Relaxed structures: amorphous SiO2/HfO2 with an oxide layer of 50% B and 50% Sn

Each slab has the added oxide between SiO2 below and HfO2 above. Learned potentials melted, quenched and relaxed it. DFT then relaxed only its middle, for up to 12 steps.

A slab (B4Hf24O110Si24Sn4), relaxed in r2SCAN:
166
Lattice="10.5 0 0 0 10.5 0 0 0 29" pbc="T T F"
O 0.84 8.941 5.144
O 9.098 7.178 5.387
O 3.725 9.862 5.407
O 5.346 7.885 5.463
O 8.989 4.465 5.649
O 6.382 10.398 5.598
O 1.665 0.791 5.711
O 8.192 1.866 5.804
O 4.191 5.452 5.84
Si 2.143 9.735 5.848
O 2.261 3.598 5.875
O 6.791 5.821 5.864
Si 9.937 8.491 5.923
Si 5.168 9.394 6.031
O 8.937 9.77 6.013
Si 8.383 5.905 6.133
Si 7.77 0.373 6.312
Si 5.375 6.476 6.262
Si 1.586 2.216 6.473
Si 9.028 3.075 6.501
O 0.037 2.566 6.679
Si 2.922 4.879 6.667
O 1.899 6.135 6.906
O 2.336 8.826 7.209
O 10.449 7.977 7.378
Si 1.474 7.513 7.686
O 5.347 9.317 7.66
O 8.534 5.994 7.758
O 7.542 0.557 7.907
O 2.355 1.893 7.86
O 5.153 6.781 7.859
O 8.458 3.424 7.999
O 3.437 4.273 8.098
Si 5.214 8.133 8.774
Si 2.932 2.97 8.913
Si 8.52 4.809 8.869
O 1.542 7.303 9.253
O 6.696 8.677 9.403
Si 7.233 10.256 9.353
O 9.986 4.749 9.546
O 4.075 2.319 9.816
O 1.783 3.559 9.949
O 6.036 0.645 9.955
O 7.363 4.982 9.993
O 4.328 7.748 10.041
O 3.512 10.31 10.439
O 8.521 10.314 10.366
Si 4.63 1.021 10.608
Si 0.608 4.409 10.639
Si 0.95 7.499 10.731
O 10.102 8.349 10.916
B 5.053 7.695 11.245
O 0.933 5.944 11.28
Si 7.25 5.744 11.439
O 6.117 6.899 11.372
O 2.05 8.257 11.583
Si 9.253 9.571 11.639
Si 3.187 9.345 11.71
O 8.731 6.237 11.839
O 0.073 3.764 12.034
O 4.828 1.197 12.181
O 4.55 8.535 12.192
O 10.276 0.034 12.488
O 8.096 8.977 12.623
O 6.748 4.858 12.716
O 2.759 10.254 12.976
Sn 10.053 5.395 13.07
Sn 1.041 0.459 13.971
Hf 4.546 0.491 13.996
Si 7.316 8.699 14.034
O 0.855 6.335 14.142
Si 7.202 5.46 14.177
O 7.004 7.08 14.215
O 5.992 9.597 14.223
O 8.739 5.071 14.487
O 5.649 1.953 14.607
O 2.663 1.564 14.67
O 1.181 9.323 15.044
O 8.374 9.15 15.195
O 6.366 4.511 15.252
O 0.19 1.593 15.429
B 2.352 8.918 15.537
Si 6.522 2.853 15.578
O 3.586 9.594 15.621
O 8.033 2.363 15.712
O 3.212 4.259 15.821
Sn 0.849 6.416 16.115
O 2.459 7.664 16.108
Hf 2.016 2.748 16.214
O 5.116 6.676 16.3
O 0.579 4.417 16.441
O 9.759 7.427 16.655
Si 8.757 8.675 16.696
O 5.641 2.901 16.941
Hf 4.747 4.835 16.903
Hf 9.284 1.531 16.976
Sn 4.404 8.281 17.012
O 9.545 9.979 17.405
O 7.405 8.47 17.593
O 3.274 2.194 17.767
O 0.752 2.293 17.907
O 7.206 0.956 18.023
O 1.427 6.176 18.157
O 4.878 9.717 18.289
O 1.75 9.806 18.325
Hf 5.102 1.339 18.427
O 8.935 2.993 18.392
Hf 0.088 4.375 18.456
O 3.55 5.192 18.466
O 6.285 5.318 18.468
B 2.757 6.284 18.514
O 3.407 7.54 18.712
O 9.258 5.686 18.799
B 6.353 4.261 19.294
O 5.722 3.06 19.376
Hf 7.309 9.529 19.418
Hf 10.486 9.556 19.414
Hf 2.116 2.142 19.568
O 8.915 8.242 19.71
Hf 7.819 2.107 19.809
Hf 7.773 6.427 19.753
Hf 2.939 9.35 19.757
O 8.934 0.442 19.861
O 3.68 0.85 19.882
O 1.151 3.914 20.07
O 6.297 0.706 20.24
O 6.362 7.878 20.182
O 1.015 0.686 20.287
O 7.32 4.351 20.27
O 1.224 8.226 20.256
O 2.423 2.529 21.882
O 7.672 2.54 21.873
O 2.425 6.035 21.88
O 7.675 6.026 21.873
O 2.421 9.531 21.881
O 7.669 9.527 21.873
O 5.145 2.533 22.068
O 10.398 2.533 22.068
O 5.148 6.031 22.066
O 10.4 6.034 22.073
O 5.144 9.533 22.069
O 10.395 9.533 22.067
Hf 1.015 0.782 22.364
Hf 6.261 0.783 22.356
Hf 1.017 4.282 22.364
Hf 6.268 4.282 22.359
Hf 1.016 7.783 22.366
Hf 6.264 7.782 22.356
Hf 3.683 2.53 23.464
Hf 8.93 2.532 23.457
Hf 3.685 6.03 23.462
Hf 8.929 6.03 23.459
Hf 3.679 9.53 23.465
Hf 8.928 9.53 23.457
O 2.389 0.781 23.835
O 7.638 0.783 23.822
O 2.394 4.284 23.834
O 7.641 4.284 23.834
O 2.391 7.784 23.837
O 7.639 7.779 23.825
O 4.831 0.782 23.888
O 10.078 0.782 23.886
O 4.835 4.281 23.886
O 10.082 4.28 23.888
O 4.834 7.781 23.885
O 10.08 7.783 23.889

A slab (B4Hf24O110Si24Sn4), relaxed in r2SCAN:
166
Lattice="10.5 0 0 0 10.5 0 0 0 29" pbc="T T F"
O 9.739 0.756 5.188
O 1.187 9.284 5.317
O 9.006 8.667 5.516
O 8.738 3.546 5.615
O 8.251 6.157 5.599
Si 10.173 9.781 5.774
O 3.973 8.956 5.917
O 6.047 0.08 6.033
O 2.245 6.961 5.974
Si 9.345 2.083 6.098
O 5.645 2.652 6.124
O 3.972 4.904 6.124
O 6.487 8.022 6.186
Si 2.411 8.58 6.189
Si 8.047 7.609 6.313
Si 8.325 4.835 6.536
O 3.032 2.526 6.642
Si 5.438 9.182 6.592
Si 6.451 1.424 6.836
O 0.265 2.458 6.764
Si 4.377 3.445 6.756
Si 2.793 5.747 6.903
O 8.058 1.578 6.959
Si 1.647 2.975 7.397
O 1.712 4.614 7.375
O 6.914 4.845 7.383
O 10.213 9.863 7.395
O 9.506 5.06 7.649
O 2.159 9.079 7.725
O 8.411 7.379 7.922
O 3.34 6.514 8.215
O 5.422 9.258 8.235
O 4.755 3.789 8.316
O 0.404 7.352 8.318
Si 0.667 8.96 8.339
O 5.941 1.275 8.369
Si 9.608 6.411 8.547
O 1.731 2.239 8.826
Si 6.05 4.673 8.764
Si 4.651 7.445 8.784
O 5.749 6.248 8.984
Si 6.156 2.02 9.834
O 6.728 3.599 9.78
O 0.467 9.405 9.888
O 9.418 6.07 10.069
O 4.437 7.829 10.332
Si 1.197 2.475 10.374
O 0.295 3.827 10.52
O 4.736 2.035 10.581
O 0.098 1.343 10.688
O 7.199 1.237 10.798
O 6.532 9.228 10.983
Si 10.063 5.107 11.181
Si 10.474 10.308 11.15
O 6.835 6.693 11.332
Si 5.75 7.881 11.296
O 2.399 2.429 11.489
O 8.952 10.036 11.644
Si 7.367 10.406 11.718
Si 3.893 1.885 11.945
O 0.767 5.934 11.858
O 8.759 4.89 12.135
O 1.001 10.104 12.402
O 3.834 0.355 12.457
Si 7.392 5.722 12.512
O 6.144 4.728 12.749
O 4.986 7.969 12.767
O 3.109 6.387 12.951
O 4.623 2.707 13.174
O 6.707 10.494 13.216
Si 1.533 5.985 13.261
B 3.731 7.541 13.268
O 7.598 6.676 13.801
Si 5.739 3.658 13.889
Sn 4.902 9.957 13.881
O 1.302 4.652 14.115
O 0.821 7.19 14.095
O 3.283 8.474 14.137
Sn 0.816 0.161 14.252
O 7.197 2.947 14.255
O 9.528 9.991 14.64
B 8.395 3.28 14.799
O 8.953 4.552 14.981
O 1.5 1.875 15.093
O 9.241 2.321 15.331
O 5.223 4.298 15.269
O 3.841 0.198 15.376
B 0.736 7.099 15.445
Sn 8.098 6.296 15.638
O 5.417 8.647 15.577
Hf 0.608 3.659 15.697
O 1.414 9.668 15.861
O 9.949 7.146 15.995
O 7.737 8.293 16.128
O 1.797 7.064 16.272
Hf 3.267 8.635 16.273
B 6.485 8.869 16.439
Sn 9.622 9.203 16.428
Hf 2.721 1.18 16.816
O 1.896 4.428 16.935
O 7.055 5.632 17.166
Hf 5.348 3.838 17.26
Hf 8.689 2.193 17.385
O 3.95 2.518 17.395
O 6.842 2.643 17.368
O 9.858 3.838 17.379
O 9.046 0.276 17.466
O 6.402 9.577 17.557
O 1.019 1.462 17.814
O 3.221 9.963 17.798
O 3.604 7.424 17.886
O 0.085 8.969 18.188
Hf 2.077 5.962 18.291
O 0.064 6.088 18.527
O 5.327 4.766 19.027
Hf 10.495 0.41 19.189
Hf 6.919 5.971 19.206
O 8.28 7.555 19.18
O 9.442 2.196 19.297
Hf 10.283 4.095 19.383
O 5.697 7.493 19.525
Hf 3.424 8.82 19.492
Hf 6.87 9.138 19.476
Hf 10.28 7.719 19.685
O 1.669 4.649 19.846
O 1.843 7.445 19.756
O 8.589 4.955 19.976
O 5.088 9.987 19.987
O 8.751 10.001 19.998
O 1.686 10.111 19.991
O 3.42 3.511 21.604
O 6.908 3.509 21.607
O 10.396 3.51 21.602
O 3.43 8.763 21.597
O 6.92 8.76 21.602
O 10.41 8.761 21.6
O 3.416 0.79 21.791
O 6.914 0.79 21.8
O 10.411 0.789 21.793
O 3.418 6.038 21.801
O 6.914 6.039 21.806
O 10.413 6.036 21.8
Hf 1.663 4.93 22.084
Hf 5.166 4.925 22.093
Hf 8.66 4.924 22.09
Hf 1.664 10.18 22.077
Hf 5.166 10.175 22.081
Hf 8.662 10.175 22.083
Hf 3.412 2.261 23.186
Hf 6.91 2.262 23.192
Hf 10.407 2.262 23.185
Hf 3.421 7.516 23.185
Hf 6.919 7.516 23.192
Hf 10.416 7.514 23.186
O 1.671 8.814 23.549
O 1.661 1.121 23.603
O 5.158 1.115 23.608
O 8.663 1.116 23.61
O 1.655 3.56 23.552
O 5.16 3.558 23.57
O 8.654 3.559 23.568
O 1.667 6.374 23.609
O 5.165 6.37 23.617
O 8.669 6.368 23.614
O 5.171 8.812 23.56
O 8.667 8.811 23.563

A slab (B4Hf24O110Si24Sn4), relaxed in r2SCAN:
166
Lattice="10.5 0 0 0 10.5 0 0 0 29" pbc="T T F"
O 0.157 7.94 5.331
O 8.508 2.124 5.364
O 2.84 7.321 5.414
O 8 7.351 5.374
O 0.565 1.267 5.518
O 2.162 9.77 5.528
O 5.884 2.443 5.603
O 5.411 6.386 5.579
O 3.276 1.653 5.734
O 7.429 4.682 5.732
O 9.048 9.944 5.729
Si 1.643 8.293 5.911
Si 9.534 1 5.997
Si 7.337 3.072 6.037
Si 9.2 8.319 5.98
Si 1.981 0.748 6.143
Si 6.974 6.236 6.05
Si 3.934 6.487 6.273
O 3.195 5.057 6.498
Si 4.66 1.943 6.553
O 4.979 0.571 7.369
O 1.437 8.235 7.508
O 9.583 1.3 7.6
O 7.467 2.858 7.645
O 4.41 3.12 7.642
O 9.196 7.953 7.583
O 7.012 6.582 7.651
O 4.149 7.168 7.715
O 1.915 0.639 7.789
Si 3.121 4.091 7.786
O 1.792 3.168 7.918
O 7.395 0.229 8.215
Si 8.22 1.629 8.403
Si 5.835 0.018 8.622
Si 8.152 7.243 8.612
Si 1.863 1.843 8.88
O 5.572 8.976 8.858
Si 4.383 7.942 9.09
Si 1.594 8.224 9.092
O 8.978 5.97 9.247
O 3.185 4.717 9.287
O 1.602 6.666 9.451
O 3.061 8.789 9.456
O 3.276 1.6 9.591
O 5.666 0.948 9.922
O 8.484 2.096 9.882
O 7.78 8.172 9.921
O 0.86 1.9 10.142
O 0.478 8.822 10.1
Si 2.023 5.349 10.228
O 4.819 6.912 10.25
O 0.603 4.594 10.366
Si 9.692 5.41 10.582
Si 4.269 1.069 10.712
Si 8.587 2.744 11.331
O 8.684 4.353 11.295
O 5.415 4.616 11.467
Si 4.486 5.914 11.458
O 10.088 6.653 11.527
Si 7.718 8.688 11.482
O 4.04 10.178 11.511
O 2.857 5.699 11.61
Si 0.05 8.217 11.569
Si 0.865 1.925 11.817
O 4.141 2.148 11.897
O 7.025 10.112 11.867
O 9.212 8.986 12.014
O 9.765 2.042 12.133
O 7.234 2.253 12.137
O 6.928 7.57 12.325
O 1.397 0.505 12.359
O 1.627 3.086 12.624
O 1.243 8.367 12.623
Sn 5.327 3.257 12.945
O 4.808 6.67 12.927
Si 7.168 0.776 12.978
B 6.246 6.683 13.069
Sn 3.162 0.191 13.188
O 6.83 5.666 13.7
O 5.77 1.133 13.764
B 1.8 8.309 13.886
O 3.864 4.113 14.008
O 2.996 8.972 14.106
O 8.235 0.632 14.16
Hf 3.127 6.015 14.424
O 6.615 3.461 14.467
Sn 2.132 2.949 14.626
O 3.329 1.361 14.73
B 7.141 4.736 14.661
O 1.479 7.342 14.807
O 1.572 4.84 15.024
O 0.426 2.039 15.119
O 0.26 9.475 15.532
Hf 9.761 0.656 15.612
Hf 6.439 1.624 15.747
O 7.909 5.012 15.675
O 7.084 7.897 15.664
O 4.163 6.496 15.886
O 6.463 10.197 16.279
O 8.229 2.083 16.426
B 6.383 8.816 16.354
O 10.143 6.165 16.529
O 2.412 3.239 16.701
Hf 0.676 7.982 16.796
Hf 8.151 6.595 16.865
O 5.406 2.657 17.02
Hf 0.997 4.715 17.028
O 2.575 8.792 17.247
O 9.225 8.302 17.439
O 5.618 8.393 17.451
O 9.88 0.563 17.722
O 1.936 6.334 17.66
Sn 3.847 7.243 17.737
Hf 3.572 2.17 17.951
O 10.292 3.59 18.133
Hf 8.842 2.268 18.297
O 7.294 5.662 18.302
O 4.367 0.35 18.431
O 1.952 1.185 18.623
O 4.527 5.708 18.656
O 7.613 0.473 18.901
Hf 5.909 4.426 19.021
Hf 9.188 9.566 18.974
Hf 5.968 9.766 19.022
Hf 2.489 9.874 18.994
O 0.666 8.812 19.145
O 4.245 3.142 19.468
O 7.494 3.119 19.456
O 4.104 8.492 19.477
O 7.549 8.471 19.492
O 2.373 4.444 21.106
O 9.371 4.444 21.101
O 5.87 4.45 21.104
O 2.374 9.692 21.105
O 5.871 9.699 21.102
O 9.368 9.695 21.102
O 2.371 1.915 21.298
O 5.87 1.922 21.296
O 9.372 1.918 21.298
O 2.371 7.165 21.299
O 5.871 7.172 21.302
O 9.371 7.167 21.293
Hf 0.622 3.032 21.587
Hf 4.12 3.035 21.587
Hf 7.621 3.036 21.584
Hf 0.621 8.281 21.584
Hf 4.119 8.284 21.589
Hf 7.622 8.286 21.585
Hf 2.37 0.445 22.689
Hf 5.87 0.449 22.686
Hf 9.369 0.447 22.687
Hf 2.37 5.695 22.691
Hf 5.87 5.699 22.69
Hf 9.37 5.698 22.685
O 0.621 1.593 23.116
O 4.12 1.595 23.113
O 7.62 1.596 23.111
O 0.621 4.402 23.058
O 4.122 4.403 23.062
O 7.621 4.404 23.058
O 0.618 6.844 23.113
O 4.119 6.845 23.117
O 7.624 6.846 23.112
O 0.619 9.651 23.056
O 4.122 9.653 23.062
O 7.621 9.654 23.06

A slab (B4Hf24O110Si24Sn4), relaxed in r2SCAN:
166
Lattice="10.5 0 0 0 10.5 0 0 0 29" pbc="T T F"
O 2.934 7.616 5.018
O 2.021 5.082 5.172
O 2.283 10.496 5.386
O 10.009 3.853 5.537
O 4.697 5.555 5.576
Si 3.159 6.142 5.702
O 1.854 2.555 5.792
O 7.084 4.106 5.793
Si 2.674 8.983 5.9
Si 1.091 3.98 5.97
O 6.705 0.15 6.151
O 9.384 10.019 6.347
Si 2.622 1.268 6.37
O 4.266 1.364 6.358
Si 8.585 3.684 6.383
Si 6.032 5.204 6.466
O 4.204 9.258 6.477
O 8.49 2.088 6.727
O 6.965 6.523 6.72
O 1.292 8.655 6.731
Si 5.177 0.056 6.757
Si 8.154 0.487 6.878
O 9.471 7.399 6.95
Si 10.236 8.835 7.143
O 2.877 6.383 7.289
O 1.141 4.42 7.536
O 8.774 4.814 7.564
Si 8.352 6.4 7.582
O 2.164 1.002 7.93
O 5.543 4.683 7.94
O 5.476 10.496 8.32
Si 2.068 5.465 8.352
O 8.065 0.122 8.456
O 10.206 9.215 8.723
O 8.045 6.702 9.121
O 3.2 4.715 9.213
Si 4.801 4.863 9.35
O 0.994 6.125 9.338
Si 2.432 1.149 9.516
Si 9.018 9.961 9.594
Si 5.365 0.482 9.844
O 3.983 1.324 9.896
O 5.142 6.244 10.13
O 1.641 2.39 10.196
O 5.277 3.636 10.225
O 1.947 10.283 10.197
O 6.536 1.444 10.445
O 8.12 8.915 10.45
Si 8.295 7.31 10.583
O 9.612 0.483 10.698
Si 0.921 6.778 10.806
O 2.169 7.808 10.76
O 5.322 9.691 10.806
O 9.842 7.105 11.014
Si 6.24 2.842 11.223
Si 2.105 9.275 11.423
O 7.493 3.814 11.53
O 7.235 6.662 11.637
Si 5.604 6.389 11.684
Si 1.494 2.695 11.781
O 0.25 3.747 12.027
O 1.23 5.877 12.123
O 0.739 9.185 12.239
Si 9.821 0.775 12.29
Si 4.874 9.276 12.302
O 2.85 3.314 12.383
O 4.991 7.675 12.424
O 3.302 9.662 12.422
O 0.856 1.368 12.493
B 0.254 5.04 12.548
O 4.99 5.141 12.527
O 5.38 2.59 12.595
O 8.744 1.8 12.845
Si 4.296 3.737 13.047
Sn 8.575 3.691 13.15
O 9.691 5.314 13.342
B 10.45 9.081 13.338
O 9.479 10.05 13.36
O 5.706 9.951 13.502
O 0.16 8.147 14.264
O 4.083 3.827 14.621
O 7.855 3.389 14.916
Hf 6.554 9.697 15.245
O 7.84 8.262 15.42
O 0.47 3.801 15.961
Sn 9.914 8.075 16.054
O 5.998 5.531 16.343
O 7.365 0.505 16.449
O 2.561 1.558 16.404
Hf 4.36 4.473 16.449
Hf 7.683 2.6 16.647
O 0.984 6.906 16.564
O 5.521 8.691 16.576
O 3.16 5.962 16.658
O 8.953 6.411 16.692
O 5.735 2.823 16.936
Hf 6.92 7.085 16.992
Sn 0.778 2.228 17.104
O 9.919 9.672 17.135
Sn 10.422 5.177 17.29
B 2.225 6.692 17.381
B 2.829 0.885 17.566
O 9.456 1.635 17.606
O 8.577 4.092 17.75
O 4.028 0.425 18.027
O 2.783 7.842 18.133
O 3.575 3.658 18.32
Hf 8.398 10.281 18.305
O 1.68 0.821 18.374
O 8.06 8.219 18.391
O 1.557 5.88 18.501
Hf 4.511 8.879 18.508
O 0.479 3.598 18.685
O 5.766 7.246 18.728
Hf 5.146 2.511 18.844
O 7.434 1.666 18.887
Hf 8.889 3.075 19.486
O 6.27 3.986 19.521
O 6.166 9.794 19.469
Hf 2.129 4.237 19.999
Hf 1.979 7.309 20.146
O 1.169 9.115 20.076
Hf 7.041 8.007 20.17
Hf 1.452 0.524 20.417
O 3.456 5.687 20.394
O 3.905 8.691 20.444
O 8.459 9.865 20.366
O 10.293 1.883 20.46
O 2.743 2.233 20.496
O 5.334 1.704 20.637
O 8.693 4.775 20.622
O 0.776 5.671 20.809
Hf 6.839 0.477 21.263
Hf 6.791 4.397 21.371
O 6.044 6.295 21.375
O 7.836 2.469 21.451
O 8.385 7.429 21.695
O 2.808 0.202 21.991
O 6.335 8.893 21.992
O 0.319 0.177 22.114
O 2.443 4.057 22.116
O 2.662 7.317 22.131
Hf 4.02 2.065 22.253
Hf 9.625 1.922 22.405
O 5.068 3.884 22.406
Hf 3.962 5.678 22.43
Hf 9.659 5.745 22.371
O 0.205 7.535 22.369
Hf 4.251 9.102 22.439
O 10.314 3.841 22.61
O 5.247 0.526 22.677
O 8.318 0.338 22.774
Hf 9.321 9.045 22.776
O 7.749 5.258 23.15
Hf 6.876 7.122 23.229
O 4.881 7.268 23.491
Hf 1.627 0.275 23.704
Hf 1.451 3.89 23.81
Hf 1.565 7.428 23.829
O 2.839 2.107 23.916
O 0.335 1.925 24.098
O 2.831 5.532 24.139
O 2.92 9.153 24.07
O 0.355 5.716 24.151
O 8.151 8.248 24.181
O 0.393 9.185 24.254

A slab (B4Hf24O110Si24Sn4), relaxed in r2SCAN:
166
Lattice="10.5 0 0 0 10.5 0 0 0 29" pbc="T T F"
O 0.076 7.246 5.188
O 2.615 6.814 5.364
O 7.717 6.801 5.717
O 3.907 4.44 5.768
O 1.752 9.341 5.83
O 5.443 2.107 5.854
O 6.523 4.466 5.905
Si 1.427 7.761 5.939
O 3.986 0.092 6.014
O 5.176 6.732 6.006
Si 9.23 7.217 6.117
Si 3.738 6.014 6.196
O 6.92 10.473 6.2
Si 5.208 3.607 6.331
O 9.103 8.836 6.303
Si 5.449 0.635 6.534
Si 6.545 5.991 6.473
Si 2.524 10.424 6.761
O 1.488 1.186 6.987
Si 8.323 10.082 6.971
O 9.348 0.839 7.172
O 10.342 3.313 7.201
O 9.539 5.99 7.161
O 1.266 7.563 7.556
Si 0.108 1.765 7.682
O 3.376 6.123 7.781
O 5.057 3.62 7.948
Si 10.142 4.735 7.982
O 6.45 5.825 8.124
O 5.37 0.556 8.153
O 2.964 9.984 8.28
O 7.96 9.428 8.397
O 1.083 5.178 8.592
Si 2.001 6.512 8.552
Si 5.653 4.68 9.011
Si 4.172 0.146 9.159
O 0.291 1.881 9.295
O 9.157 4.707 9.286
O 3.668 1.405 10.002
O 6.536 3.689 9.959
O 4.507 5.239 9.972
O 2.439 6.928 10.045
Si 8.045 9.174 9.979
O 4.639 9.56 10.245
O 9.46 8.488 10.33
O 6.818 8.186 10.375
Si 0.407 2.306 10.869
Si 9.379 4.943 10.886
Si 3.622 6.197 10.907
O 7.862 10.467 10.959
Si 5.489 8.565 11.18
O 10.305 3.713 11.302
Si 2.863 1.167 11.38
O 10.051 6.292 11.418
O 1.835 10.396 11.354
O 1.907 2.444 11.452
Si 6.981 3.594 11.497
O 4.66 7.255 11.498
O 10.11 1.169 11.683
O 7.971 4.861 11.689
Si 9.623 7.801 11.826
O 7.755 2.251 11.939
Si 8.591 0.889 12.076
O 2.986 5.352 12.107
O 5.726 3.599 12.529
O 3.899 0.848 12.596
O 0.368 8.485 12.599
O 8.274 8.077 12.672
O 5.59 9.29 12.691
Si 1.484 9.598 12.741
O 2.925 8.866 12.994
B 3.573 4.866 13.244
Si 4.154 9.875 13.292
O 8.719 0.24 13.603
O 3.217 3.596 13.615
B 6.102 3.325 13.829
O 1.167 0.141 13.993
O 4.491 5.601 13.963
O 7.254 3.754 14.345
Sn 7.59 8.917 14.341
B 3.756 2.801 14.55
O 9.748 6.23 14.536
O 5.163 2.524 14.576
O 4.077 10.025 14.868
O 6.926 7.217 15.037
Hf 7.944 5.488 15.169
Sn 10.2 0.153 15.383
O 6.812 10.423 15.363
O 3.079 2.296 15.603
O 2.345 5.166 15.686
O 9.277 8.901 15.658
Sn 4.36 5.834 15.898
O 1.712 7.92 15.917
Sn 5.141 0.72 15.961
Hf 0.553 6.321 16
O 6.213 5.083 16.431
O 9.107 5.084 16.698
Hf 2.362 3.511 17.114
O 4.156 7.333 17.117
O 0.608 2.445 17.327
O 8.642 0.519 17.412
O 5.157 2.059 17.359
Hf 2.631 8.83 17.4
O 0.854 10.178 17.361
O 4.141 10.247 17.491
O 4.047 4.655 17.651
O 0.984 4.969 17.686
O 10.417 7.378 17.843
Hf 9.336 9.11 17.906
O 7.848 3.061 17.962
Hf 6 3.799 18.101
Hf 9.712 3.802 18.122
O 7.542 8.548 18.372
O 2.729 2.272 18.749
Hf 0.917 1.051 19.012
O 2.452 7.657 18.993
B 6.397 8.851 19.04
Hf 4.348 1.046 19.138
Hf 7.902 1.351 19.162
Hf 4.265 6.372 19.156
Hf 0.938 6.266 19.279
O 5.453 7.962 19.322
O 9.732 2.204 19.494
O 6.238 10.207 19.489
O 6.025 2.266 19.592
O 5.836 5.1 19.579
O 9.726 10.103 19.609
O 2.568 10.387 19.614
O 9.787 5.054 19.656
O 2.597 5.186 19.729
O 0.852 1.024 21.312
O 4.342 1.024 21.312
O 7.848 1.019 21.309
O 0.855 6.271 21.293
O 4.338 6.272 21.294
O 7.848 6.266 21.291
O 0.85 3.742 21.505
O 4.35 3.743 21.505
O 7.849 3.737 21.495
O 0.853 8.996 21.495
O 4.348 8.996 21.495
O 7.85 8.992 21.488
Hf 2.599 4.859 21.783
Hf 6.1 4.854 21.779
Hf 9.6 4.853 21.779
Hf 2.6 10.115 21.792
Hf 6.1 10.11 21.787
Hf 9.601 10.109 21.788
Hf 0.85 2.272 22.899
Hf 4.35 2.273 22.898
Hf 7.85 2.27 22.895
Hf 0.852 7.519 22.879
Hf 4.348 7.521 22.88
Hf 7.85 7.518 22.874
O 6.098 6.225 23.245
O 9.601 6.222 23.247
O 2.599 0.977 23.274
O 6.1 0.974 23.265
O 9.6 0.972 23.267
O 2.6 3.421 23.318
O 6.103 3.419 23.317
O 9.596 3.417 23.316
O 2.598 6.227 23.258
O 2.6 8.669 23.311
O 6.102 8.665 23.306
O 9.599 8.662 23.305
